Relaxed structures: I-42d AgInSe2(103) on Fd-3m Si(100)

2 cells of AgInSe2(103) on 9 of Si(100), with [3-1-1] along [011]; the film is strained by +2.5% and −3.2% in the plane and +0.5% along its normal. The learned potential PET-MAD placed the film on the substrate, for up to three pairs of terminations. DFT then relaxed up to 6 Å on each side of the interface, with the rest of the substrate held and the rest of the film rigid, and the same atoms of each slab alone.

The interface (28 Ag, 18 H, 28 In, 56 Se and 153 Si atoms), relaxed in r2SCAN+rVV10:
283
Lattice="-11.5209 0 0 -3.8403 -11.5209 0 0 0 60.48" pbc="T T F"
H -13.438 -9.861 6.937
H -9.598 -9.861 6.937
H -5.758 -9.861 6.937
H -13.438 -6.021 6.937
H -9.598 -6.021 6.937
H -5.758 -6.021 6.937
H -9.598 -2.181 6.937
H -5.758 -2.181 6.937
H -1.918 -2.181 6.937
H -13.447 -7.83 8.087
H -9.606 -7.83 8.087
H -5.766 -7.83 8.087
H -9.606 -3.99 8.087
H -5.766 -3.99 8.087
H -1.926 -3.99 8.087
H -9.606 -0.15 8.087
H -5.766 -0.15 8.087
H -1.926 -0.15 8.087
Si -13.441 -9.298 8.311
Si -9.601 -9.298 8.311
Si -5.761 -9.298 8.311
Si -9.601 -5.457 8.311
Si -5.761 -5.457 8.311
Si -1.921 -5.457 8.311
Si -9.601 -1.617 8.311
Si -5.761 -1.617 8.311
Si -1.921 -1.617 8.311
Si -11.522 -9.625 9.602
Si -7.682 -9.625 9.602
Si -3.842 -9.625 9.602
Si -11.522 -5.785 9.602
Si -7.682 -5.785 9.602
Si -3.842 -5.785 9.602
Si -11.522 -1.945 9.602
Si -7.682 -1.945 9.602
Si -3.842 -1.945 9.602
Si -11.521 -7.703 10.958
Si -7.68 -7.703 10.958
Si -3.84 -7.703 10.958
Si -11.521 -3.863 10.958
Si -7.68 -3.863 10.958
Si -3.84 -3.863 10.958
Si -11.521 -0.022 10.958
Si -7.68 -0.022 10.958
Si -3.84 -0.022 10.958
Si -13.441 -11.519 12.314
Si -9.601 -11.519 12.314
Si -5.761 -11.519 12.314
Si -13.441 -7.679 12.314
Si -9.601 -7.679 12.314
Si -5.761 -7.679 12.314
Si -9.601 -3.838 12.314
Si -5.761 -3.838 12.314
Si -1.921 -3.838 12.314
Si -13.441 -9.601 13.669
Si -9.601 -9.601 13.669
Si -5.76 -9.601 13.669
Si -9.601 -5.76 13.669
Si -5.76 -5.76 13.669
Si -1.92 -5.76 13.669
Si -9.601 -1.92 13.669
Si -5.76 -1.92 13.669
Si -1.92 -1.92 13.669
Si -11.521 -9.601 15.027
Si -7.681 -9.601 15.027
Si -3.84 -9.601 15.027
Si -11.521 -5.76 15.027
Si -7.681 -5.76 15.027
Si -3.84 -5.76 15.027
Si -11.521 -1.92 15.027
Si -7.681 -1.92 15.027
Si -3.84 -1.92 15.027
Si -11.521 -7.681 16.384
Si -7.681 -7.681 16.384
Si -3.84 -7.681 16.384
Si -11.521 -3.84 16.384
Si -7.681 -3.84 16.384
Si -3.84 -3.84 16.384
Si -7.681 0 16.384
Si -3.84 0 16.384
Si 0 0 16.384
Si -13.441 -7.681 17.742
Si -9.601 -7.681 17.742
Si -5.76 -7.681 17.742
Si -9.601 -3.84 17.742
Si -5.76 -3.84 17.742
Si -1.92 -3.84 17.742
Si -9.601 0 17.742
Si -5.76 0 17.742
Si -1.92 0 17.742
Si -13.441 -9.601 19.1
Si -9.601 -9.601 19.1
Si -5.76 -9.601 19.1
Si -9.601 -5.76 19.1
Si -5.76 -5.76 19.1
Si -1.92 -5.76 19.1
Si -9.601 -1.92 19.1
Si -5.76 -1.92 19.1
Si -1.92 -1.92 19.1
Si -11.521 -9.601 20.458
Si -7.681 -9.601 20.458
Si -3.84 -9.601 20.458
Si -11.521 -5.76 20.458
Si -7.681 -5.76 20.458
Si -3.84 -5.76 20.458
Si -11.521 -1.92 20.458
Si -7.681 -1.92 20.458
Si -3.84 -1.92 20.458
Si -11.521 -7.681 21.816
Si -7.681 -7.681 21.816
Si -3.84 -7.681 21.816
Si -11.521 -3.84 21.816
Si -7.681 -3.84 21.816
Si -3.84 -3.84 21.816
Si -7.681 0 21.816
Si -3.84 0 21.816
Si 0 0 21.816
Si -13.441 -7.681 23.173
Si -9.601 -7.681 23.173
Si -5.76 -7.681 23.173
Si -9.601 -3.84 23.173
Si -5.76 -3.84 23.173
Si -1.92 -3.84 23.173
Si -9.601 0 23.173
Si -5.76 0 23.173
Si -1.92 0 23.173
Si -13.441 -9.601 24.531
Si -9.601 -9.601 24.531
Si -5.76 -9.601 24.531
Si -9.601 -5.76 24.531
Si -5.76 -5.76 24.531
Si -1.92 -5.76 24.531
Si -9.601 -1.92 24.531
Si -5.76 -1.92 24.531
Si -1.92 -1.92 24.531
Si -3.833 -9.544 25.81
Si -11.528 -9.596 25.913
Si -7.687 -9.631 25.889
Si -11.527 -5.813 25.93
Si -7.712 -5.785 25.918
Si -3.817 -5.662 25.87
Si -11.511 -1.994 25.873
Si -7.691 -1.899 25.922
Si -3.83 -1.924 25.896
Si -15.318 -11.5 27.036
Si -3.788 -7.603 27.123
Si -11.544 -11.482 27.306
Si -7.726 -7.744 27.273
Si -11.554 -3.911 27.307
Si -7.752 -3.844 27.261
Si -3.822 -3.789 27.333
Si -3.833 -0.024 27.255
Si -11.505 -7.726 27.359
Si -5.63 -11.468 28.424
Si -5.694 -7.666 28.435
Si -13.563 -11.509 28.577
Si -13.504 -7.696 28.632
Si -5.824 -3.825 28.594
Si -5.752 -0.051 28.623
Si -9.648 -3.824 28.701
Si -9.581 -7.795 28.779
Si -1.915 -3.817 28.776
Si -5.027 -9.537 29.622
Si -5.714 -5.797 29.835
Si -1.267 -1.746 29.833
Si -14.199 -9.597 29.879
Si -6.234 -1.96 29.906
Si -10.331 -1.862 29.896
Si -9.464 -5.8 30.029
Si -2.003 -5.849 30.046
Si -9.242 -9.796 30.138
In -6.887 -9.57 31.282
Se -3.957 -5.992 31.325
Se -7.502 -5.995 31.355
In -8.362 -1.288 31.494
In -11.44 -5.987 31.673
In -4.686 -1.495 31.807
Se -2.179 -0.842 31.804
Se -10.232 -10.709 32.087
Se -13.705 -10.082 32.181
Se -12.127 -3.666 32.56
Ag -4.397 -10.515 33.359
Ag -7.369 -4.283 33.363
Ag -2.834 -4.47 33.531
Se -6.662 -9.14 33.836
Se -4.933 -2.974 33.882
Se -10.935 -7.235 33.97
Se -8.531 -1.999 34.053
Ag -9.299 -9.208 34.196
In -13.086 -8.59 34.458
In -10.954 -2.761 34.617
Se -3.131 -6.606 35.054
Se -1.079 -0.827 35.189
In -5.563 -7.408 35.425
In -3.552 -1.557 35.529
Se -7.114 -5.403 35.846
Se -9.073 -11.16 35.986
Ag -9.523 -6.487 36.149
Ag -7.657 -0.699 36.167
Se -12.971 -10.069 36.68
Se -11.051 -4.308 36.68
Ag -3.892 -10.993 37.077
Ag -1.972 -5.232 37.077
Se -5.547 -8.986 37.503
Se -3.627 -3.226 37.503
In -7.967 -9.877 37.92
In -6.047 -4.116 37.92
Se -9.581 -7.9 38.365
Se -7.661 -2.14 38.365
In -12.005 -8.805 38.737
In -10.085 -3.045 38.737
Se -13.546 -6.776 39.205
Se -11.626 -1.015 39.205
Ag -4.462 -7.721 39.557
Ag -2.542 -1.96 39.557
Se -7.98 -11.43 40.004
Se -6.06 -5.669 40.004
Ag -8.501 -6.593 40.401
Ag -6.581 -0.833 40.401
Se -12.077 -10.348 40.827
Se -10.157 -4.587 40.827
In -14.496 -11.238 41.243
In -12.576 -5.478 41.243
Se -4.59 -9.261 41.689
Se -2.67 -3.501 41.689
In -7.013 -10.166 42.061
In -5.093 -4.406 42.061
Se -8.555 -8.137 42.528
Se -6.635 -2.377 42.528
Ag -10.991 -9.082 42.881
Ag -9.071 -3.321 42.881
Se -12.589 -7.031 43.327
Se -10.669 -1.27 43.327
Ag -3.51 -7.955 43.725
Ag -1.59 -2.194 43.725
Se -5.165 -5.949 44.151
Se -3.245 -0.188 44.151
In -7.585 -6.839 44.567
In -5.665 -1.079 44.567
Se -11.119 -10.623 45.013
Se -9.199 -4.862 45.013
In -11.623 -5.767 45.385
In -9.703 -0.007 45.385
Se -3.563 -9.498 45.852
Se -1.643 -3.738 45.852
Ag -6 -10.443 46.205
Ag -4.08 -4.683 46.205
Se -7.598 -8.392 46.651
Se -5.677 -2.632 46.651
Ag -10.039 -9.316 47.049
Ag -8.119 -3.556 47.049
Se -11.694 -7.31 47.474
Se -9.774 -1.549 47.474
In -14.114 -8.2 47.891
In -12.194 -2.44 47.891
Se -4.208 -6.224 48.337
Se -2.287 -0.463 48.337
In -6.612 -7.212 48.74
In -4.692 -1.452 48.74
Se -9.987 -10.861 49.15
Se -8.067 -5.101 49.15
Ag -10.552 -5.823 49.415
Ag -8.632 -0.063 49.415
Se -14.275 -9.736 50.01
Se -12.355 -3.975 50.01
Ag -5.222 -11.082 50.66
Ag -3.302 -5.322 50.66
Se -6.658 -8.76 50.825
Se -4.737 -3 50.825
In -9.111 -9.652 51.308
In -7.191 -3.891 51.308
Se -10.822 -7.626 51.391
Se -8.902 -1.866 51.391
In -13.398 -7.911 51.597
In -11.478 -2.151 51.597
Ag -5.681 -6.853 52.369
Ag -3.761 -1.093 52.369
Ag -9.166 -6.263 52.666
Ag -7.245 -0.503 52.666
Se -3.184 -6.39 53.038
Se -1.264 -0.63 53.038
Se -9.118 -10.828 53.555
Se -7.198 -5.067 53.555

The strained slab of I-42d AgInSe2(103) alone (28 Ag, 28 In and 56 Se atoms), relaxed in r2SCAN+rVV10:
112
Lattice="-11.5209 0 0 -3.8403 -11.5209 0 0 0 38.4" pbc="T T F"
Se -4.365 -6.836 7.607
Se -6.253 -10.656 7.852
Se -10.242 -10.742 8.733
In -6.274 -8.003 8.701
Se -7.892 -5.781 8.755
In -4.154 -0.405 9.186
Se -13.944 -9.759 9.821
Ag -3.778 -6.005 9.846
Se -11.995 -4.276 9.851
In -10.079 -5.917 9.989
Ag -4.853 -10.846 10.101
In -8.336 -0.021 10.193
Se -4.205 -2.75 10.298
Ag -6.461 -4.235 10.369
Ag -9.175 -9.899 11.004
Se -6.653 -8.956 11.079
Se -8.499 -2.277 11.32
Se -10.61 -7.783 11.68
In -11.091 -2.842 11.764
In -13.154 -8.414 11.893
Se -3.201 -6.395 12.287
Se -1.082 -0.808 12.265
In -3.521 -1.759 12.62
In -5.606 -7.352 12.756
Se -6.993 -5.195 12.983
Se -9.001 -11.336 13.226
Ag -7.717 -0.737 13.315
Ag -9.324 -6.29 13.502
Se -12.969 -10.071 13.926
Se -11.049 -4.311 13.926
Ag -3.89 -10.995 14.323
Ag -1.97 -5.235 14.323
Se -5.545 -8.989 14.749
Se -3.625 -3.228 14.749
In -7.965 -9.879 15.165
In -6.045 -4.119 15.165
Se -9.579 -7.903 15.611
Se -7.659 -2.142 15.611
In -12.003 -8.807 15.983
In -10.083 -3.047 15.983
Se -13.544 -6.778 16.45
Se -11.624 -1.018 16.45
Ag -4.46 -7.723 16.803
Ag -2.54 -1.962 16.803
Se -7.978 -11.432 17.25
Se -6.058 -5.672 17.25
Ag -8.499 -6.596 17.647
Ag -6.579 -0.836 17.647
Se -12.074 -10.35 18.073
Se -10.154 -4.59 18.073
In -14.494 -11.241 18.489
In -12.574 -5.48 18.489
Se -4.588 -9.264 18.935
Se -2.667 -3.503 18.935
In -7.011 -10.169 19.307
In -5.091 -4.408 19.307
Se -8.552 -8.139 19.774
Se -6.632 -2.379 19.774
Ag -10.989 -9.084 20.127
Ag -9.069 -3.324 20.127
Se -12.587 -7.033 20.573
Se -10.667 -1.273 20.573
Ag -3.507 -7.957 20.971
Ag -1.587 -2.197 20.971
Se -5.163 -5.951 21.396
Se -3.243 -0.191 21.396
In -7.582 -6.842 21.813
In -5.662 -1.081 21.813
Se -11.117 -10.625 22.259
Se -9.197 -4.865 22.259
In -11.62 -5.77 22.631
In -9.7 -0.009 22.631
Se -3.561 -9.501 23.098
Se -1.641 -3.74 23.098
Ag -5.998 -10.446 23.451
Ag -4.077 -4.685 23.451
Se -7.595 -8.395 23.897
Se -5.675 -2.634 23.897
Ag -10.037 -9.319 24.295
Ag -8.117 -3.558 24.295
Se -11.692 -7.312 24.72
Se -9.772 -1.552 24.72
In -14.112 -8.203 25.137
In -12.192 -2.442 25.137
Se -4.205 -6.226 25.583
Se -2.285 -0.466 25.583
In -6.61 -7.215 25.986
In -4.69 -1.454 25.986
Se -9.985 -10.864 26.396
Se -8.064 -5.103 26.396
Ag -10.549 -5.826 26.661
Ag -8.629 -0.065 26.661
Se -14.272 -9.738 27.255
Se -12.352 -3.978 27.255
Ag -5.22 -11.085 27.906
Ag -3.299 -5.324 27.906
Se -6.655 -8.763 28.071
Se -4.735 -3.002 28.071
In -9.109 -9.654 28.554
Se -10.82 -7.629 28.637
In -7.189 -3.894 28.554
Se -8.9 -1.868 28.637
In -13.395 -7.914 28.843
In -11.475 -2.153 28.843
Ag -5.679 -6.856 29.615
Ag -3.759 -1.095 29.615
Ag -9.163 -6.266 29.912
Ag -7.243 -0.505 29.912
Se -3.181 -6.393 30.284
Se -1.261 -0.632 30.284
Se -9.116 -10.83 30.801
Se -7.196 -5.07 30.801

The interface (28 Ag, 18 H, 28 In, 56 Se and 153 Si atoms), relaxed in r2SCAN+rVV10:
283
Lattice="-11.5209 0 0 -3.8403 -11.5209 0 0 0 60.48" pbc="T T F"
H -13.438 -9.861 6.644
H -9.598 -9.861 6.644
H -5.758 -9.861 6.644
H -13.438 -6.021 6.644
H -9.598 -6.021 6.644
H -5.758 -6.021 6.644
H -9.598 -2.181 6.644
H -5.758 -2.181 6.644
H -1.918 -2.181 6.644
H -13.447 -7.83 7.794
H -9.606 -7.83 7.794
H -5.766 -7.83 7.794
H -9.606 -3.99 7.794
H -5.766 -3.99 7.794
H -1.926 -3.99 7.794
H -9.606 -0.15 7.794
H -5.766 -0.15 7.794
H -1.926 -0.15 7.794
Si -13.441 -9.298 8.018
Si -9.601 -9.298 8.018
Si -5.761 -9.298 8.018
Si -9.601 -5.457 8.018
Si -5.761 -5.457 8.018
Si -1.921 -5.457 8.018
Si -9.601 -1.617 8.018
Si -5.761 -1.617 8.018
Si -1.921 -1.617 8.018
Si -11.522 -9.625 9.309
Si -7.682 -9.625 9.309
Si -3.842 -9.625 9.309
Si -11.522 -5.785 9.309
Si -7.682 -5.785 9.309
Si -3.842 -5.785 9.309
Si -11.522 -1.945 9.309
Si -7.682 -1.945 9.309
Si -3.842 -1.945 9.309
Si -11.521 -7.703 10.665
Si -7.68 -7.703 10.665
Si -3.84 -7.703 10.665
Si -11.521 -3.863 10.665
Si -7.68 -3.863 10.665
Si -3.84 -3.863 10.665
Si -11.521 -0.022 10.665
Si -7.68 -0.022 10.665
Si -3.84 -0.022 10.665
Si -13.441 -11.519 12.021
Si -9.601 -11.519 12.021
Si -5.761 -11.519 12.021
Si -13.441 -7.679 12.021
Si -9.601 -7.679 12.021
Si -5.761 -7.679 12.021
Si -9.601 -3.838 12.021
Si -5.761 -3.838 12.021
Si -1.921 -3.838 12.021
Si -13.441 -9.601 13.376
Si -9.601 -9.601 13.376
Si -5.76 -9.601 13.376
Si -9.601 -5.76 13.376
Si -5.76 -5.76 13.376
Si -1.92 -5.76 13.376
Si -9.601 -1.92 13.376
Si -5.76 -1.92 13.376
Si -1.92 -1.92 13.376
Si -11.521 -9.601 14.734
Si -7.681 -9.601 14.734
Si -3.84 -9.601 14.734
Si -11.521 -5.76 14.734
Si -7.681 -5.76 14.734
Si -3.84 -5.76 14.734
Si -11.521 -1.92 14.734
Si -7.681 -1.92 14.734
Si -3.84 -1.92 14.734
Si -11.521 -7.681 16.092
Si -7.681 -7.681 16.092
Si -3.84 -7.681 16.092
Si -11.521 -3.84 16.092
Si -7.681 -3.84 16.092
Si -3.84 -3.84 16.092
Si -7.681 0 16.092
Si -3.84 0 16.092
Si 0 0 16.092
Si -13.441 -7.681 17.449
Si -9.601 -7.681 17.449
Si -5.76 -7.681 17.449
Si -9.601 -3.84 17.449
Si -5.76 -3.84 17.449
Si -1.92 -3.84 17.449
Si -9.601 0 17.449
Si -5.76 0 17.449
Si -1.92 0 17.449
Si -13.441 -9.601 18.807
Si -9.601 -9.601 18.807
Si -5.76 -9.601 18.807
Si -9.601 -5.76 18.807
Si -5.76 -5.76 18.807
Si -1.92 -5.76 18.807
Si -9.601 -1.92 18.807
Si -5.76 -1.92 18.807
Si -1.92 -1.92 18.807
Si -11.521 -9.601 20.165
Si -7.681 -9.601 20.165
Si -3.84 -9.601 20.165
Si -11.521 -5.76 20.165
Si -7.681 -5.76 20.165
Si -3.84 -5.76 20.165
Si -11.521 -1.92 20.165
Si -7.681 -1.92 20.165
Si -3.84 -1.92 20.165
Si -11.521 -7.681 21.523
Si -7.681 -7.681 21.523
Si -3.84 -7.681 21.523
Si -11.521 -3.84 21.523
Si -7.681 -3.84 21.523
Si -3.84 -3.84 21.523
Si -7.681 0 21.523
Si -3.84 0 21.523
Si 0 0 21.523
Si -13.441 -7.681 22.88
Si -9.601 -7.681 22.88
Si -5.76 -7.681 22.88
Si -9.601 -3.84 22.88
Si -5.76 -3.84 22.88
Si -1.92 -3.84 22.88
Si -9.601 0 22.88
Si -5.76 0 22.88
Si -1.92 0 22.88
Si -13.441 -9.601 24.238
Si -9.601 -9.601 24.238
Si -5.76 -9.601 24.238
Si -9.601 -5.76 24.238
Si -5.76 -5.76 24.238
Si -1.92 -5.76 24.238
Si -9.601 -1.92 24.238
Si -5.76 -1.92 24.238
Si -1.92 -1.92 24.238
Si -11.535 -9.71 25.579
Si -7.679 -9.592 25.582
Si -3.839 -9.538 25.586
Si -11.532 -5.758 25.557
Si -7.683 -5.702 25.629
Si -3.842 -5.724 25.618
Si -7.683 -1.961 25.634
Si -11.525 -1.891 25.578
Si -3.834 -1.935 25.625
Si -11.601 -7.743 26.79
Si -7.674 -11.509 26.929
Si -3.826 -11.456 26.894
Si -7.722 -7.652 26.905
Si -11.523 -3.832 26.903
Si -3.845 -7.621 26.984
Si -7.714 -0.083 27.028
Si -7.694 -3.823 27.113
Si -3.76 -3.848 27.058
Si -9.721 -7.687 28.119
Si -5.735 -11.501 28.243
Si -9.562 -11.519 28.307
Si -13.398 -7.664 28.287
Si -5.836 -7.695 28.291
Si -1.811 -3.83 28.423
Si -9.722 -3.725 28.403
Si -9.683 -0.023 28.36
Si -5.684 -3.777 28.468
Si -10.214 -5.788 29.409
Si -9.712 -9.529 29.523
Si -13.334 -9.584 29.622
Si -5.92 -9.623 29.625
Si -5.348 -5.876 29.646
Si -12.661 -5.816 29.591
Si -1.289 -1.838 29.573
Si -10.413 -1.821 29.719
Si -5.343 -1.789 29.842
Se -3.863 -9.614 30.908
Ag -6.831 -4.18 30.852
Se -8.545 -6.329 30.972
Ag -7.892 -9.546 31.083
Se -7.311 -1.562 31.123
Ag -11.447 -9.368 31.166
In -3.097 -1.487 31.455
Se -13.058 -6.399 31.794
In -4.13 -6.921 31.87
Ag -10.124 -2.178 32.066
Se -7.787 -11.107 33.129
Se -5.754 -5.059 33.092
Ag -14.606 -10.872 33.317
In -6.412 -0.345 33.286
In -8.276 -5.636 33.499
Se -11.988 -9.95 33.637
Ag -12.755 -4.877 33.885
Se -10.143 -3.924 33.911
Se -2.251 -2.551 33.994
Se -4.186 -8.468 34.135
Ag -6.505 -9.324 34.791
Ag -4.381 -3.605 34.866
Se -8.521 -7.619 35.129
Se -6.563 -1.966 35.284
In -10.998 -8.388 35.493
In -9.072 -2.391 35.71
Se -10.741 -0.427 35.811
Se -12.576 -6.402 35.989
In -3.494 -7.288 36.334
In -1.574 -1.528 36.334
Se -6.956 -11.02 36.801
Se -5.036 -5.259 36.801
Ag -7.472 -6.204 37.154
Ag -5.552 -0.444 37.154
Se -10.99 -9.914 37.6
Se -9.07 -4.153 37.6
Ag -13.432 -10.838 37.998
Ag -11.511 -5.077 37.998
Se -3.566 -8.831 38.424
Se -1.646 -3.071 38.424
In -5.986 -9.722 38.84
In -4.066 -3.961 38.84
Se -7.6 -7.745 39.286
Se -5.68 -1.985 39.286
In -10.024 -8.65 39.658
In -8.104 -2.889 39.658
Se -11.565 -6.621 40.125
Se -9.645 -0.86 40.125
Ag -14.002 -7.565 40.478
Ag -12.082 -1.805 40.478
Se -5.999 -11.275 40.924
Se -4.079 -5.514 40.924
Ag -6.52 -6.438 41.322
Ag -4.6 -0.678 41.322
Se -10.096 -10.193 41.747
Se -8.175 -4.432 41.747
In -12.515 -11.083 42.164
In -10.595 -5.323 42.164
Se -14.129 -9.106 42.61
Se -12.209 -3.346 42.61
In -5.032 -10.011 42.982
In -3.112 -4.251 42.982
Se -6.573 -7.982 43.449
Se -4.653 -2.221 43.449
Ag -9.01 -8.927 43.802
Ag -7.09 -3.166 43.802
Se -10.608 -6.876 44.248
Se -8.688 -1.115 44.248
Ag -13.049 -7.8 44.645
Ag -11.129 -2.039 44.645
Se -3.184 -5.793 45.071
Se -1.264 -0.033 45.071
In -5.603 -6.684 45.488
In -3.683 -0.924 45.488
Se -9.138 -10.468 45.934
Se -7.218 -4.707 45.934
In -11.562 -11.373 46.306
In -9.641 -5.612 46.306
Se -13.103 -9.343 46.773
Se -11.183 -3.583 46.773
Ag -4.019 -10.288 47.126
Ag -2.099 -4.528 47.126
Se -5.616 -8.237 47.572
Se -3.696 -2.477 47.572
Ag -8.058 -9.161 47.969
Ag -6.138 -3.401 47.969
Se -9.711 -7.132 48.441
Se -7.791 -1.371 48.441
In -12.111 -8.107 48.81
In -10.191 -2.347 48.81
Se -2.166 -6.06 49.243
Se -0.246 -0.3 49.243
In -4.539 -7.031 49.637
In -2.619 -1.271 49.637
Se -8.233 -10.87 49.991
Se -6.313 -5.11 49.991
Ag -8.761 -5.986 50.708
Ag -6.84 -0.226 50.708
Se -12.244 -9.58 50.936
Se -10.323 -3.82 50.936
In -7.259 -8.987 51.404
In -5.339 -3.227 51.404
Ag -14.883 -10.989 51.602
Ag -12.962 -5.228 51.602
Se -4.772 -8.568 51.697
Se -2.852 -2.807 51.697
In -11.336 -7.761 52.52
In -9.416 -2 52.52
Se -8.741 -7.529 52.851
Se -6.82 -1.768 52.851
Se -12.475 -6.117 53.911
Se -10.555 -0.356 53.911

The strained slab of I-42d AgInSe2(103) alone (28 Ag, 28 In and 56 Se atoms), relaxed in r2SCAN+rVV10:
112
Lattice="-11.5209 0 0 -3.8403 -11.5209 0 0 0 38.4" pbc="T T F"
Se -9.468 -6.737 7.586
Se -7.547 -0.977 7.585
Se -2.147 -5.888 8.181
Se -0.225 -0.128 8.181
Ag -8.669 -8.875 8.492
Ag -6.75 -3.115 8.493
Ag -11.651 -7.503 8.792
Ag -9.73 -1.745 8.79
In -4.098 -6.598 9.509
In -2.177 -0.838 9.508
Se -8.094 -10.856 9.856
In -8.723 -5.896 9.861
Se -6.174 -5.094 9.859
In -6.803 -0.135 9.859
Se -12.144 -9.563 10.37
Se -10.225 -3.803 10.37
Ag -14.588 -10.899 10.453
Ag -12.667 -5.138 10.453
Se -4.429 -8.55 11.156
Se -2.508 -2.789 11.156
Ag -6.923 -9.199 11.694
Ag -5.001 -3.436 11.696
Se -8.746 -7.348 12.039
Se -6.825 -1.587 12.038
In -11.131 -8.328 12.413
In -9.21 -2.568 12.413
Se -12.687 -6.279 12.842
Se -10.766 -0.518 12.842
In -3.563 -7.232 13.245
In -1.643 -1.471 13.245
Se -7.025 -10.963 13.712
Se -5.104 -5.202 13.712
Ag -7.541 -6.147 14.065
Ag -5.621 -0.387 14.065
Se -11.059 -9.857 14.511
Se -9.139 -4.096 14.511
Ag -13.501 -10.781 14.909
Ag -11.58 -5.02 14.909
Se -3.635 -8.774 15.335
Se -1.715 -3.014 15.335
In -6.055 -9.665 15.751
In -4.135 -3.905 15.751
Se -7.669 -7.688 16.197
Se -5.749 -1.928 16.197
In -10.093 -8.593 16.569
In -8.172 -2.833 16.569
Se -11.634 -6.564 17.036
Se -9.714 -0.803 17.036
Ag -2.55 -7.509 17.389
Ag -0.63 -1.748 17.389
Se -6.067 -11.218 17.835
Se -4.147 -5.457 17.835
Ag -6.589 -6.381 18.233
Ag -4.669 -0.621 18.233
Se -10.164 -10.136 18.659
Se -8.244 -4.375 18.659
In -12.584 -11.026 19.075
In -10.664 -5.266 19.075
Se -14.198 -9.049 19.521
Se -12.278 -3.289 19.521
In -5.101 -9.954 19.893
In -3.181 -4.194 19.893
Se -6.642 -7.925 20.36
Se -4.722 -2.165 20.36
Ag -9.079 -8.87 20.713
Ag -7.159 -3.109 20.713
Se -10.677 -6.819 21.159
Se -8.757 -1.058 21.159
Ag -13.118 -7.743 21.557
Ag -11.198 -1.982 21.557
Se -5.173 -11.497 21.982
Se -3.253 -5.737 21.982
In -5.672 -6.627 22.399
In -3.752 -0.867 22.399
Se -9.207 -10.411 22.845
Se -7.287 -4.65 22.845
In -11.63 -11.316 23.217
In -9.71 -5.555 23.217
Se -13.172 -9.286 23.684
Se -11.251 -3.526 23.684
Ag -4.088 -10.231 24.037
Ag -2.167 -4.471 24.037
Se -5.685 -8.18 24.483
Se -3.765 -2.42 24.483
Ag -8.127 -9.104 24.88
Ag -6.207 -3.344 24.88
Se -9.78 -7.075 25.352
Se -7.86 -1.315 25.352
In -12.18 -8.05 25.721
In -10.26 -2.29 25.721
Se -2.235 -6.003 26.154
Se -0.315 -0.243 26.154
In -4.608 -6.974 26.548
In -2.687 -1.214 26.548
Se -8.302 -10.813 26.902
Se -6.382 -5.053 26.902
Ag -8.829 -5.929 27.619
Ag -6.909 -0.169 27.619
Se -12.312 -9.523 27.847
Se -10.392 -3.763 27.847
In -7.328 -8.93 28.315
In -5.408 -3.17 28.315
Ag -14.951 -10.932 28.514
Ag -13.031 -5.171 28.514
Se -4.841 -8.511 28.608
Se -2.92 -2.75 28.608
In -11.405 -7.704 29.431
In -9.485 -1.943 29.431
Se -8.81 -7.472 29.762
Se -6.889 -1.711 29.762
Se -12.544 -6.06 30.822
Se -10.624 -0.299 30.822
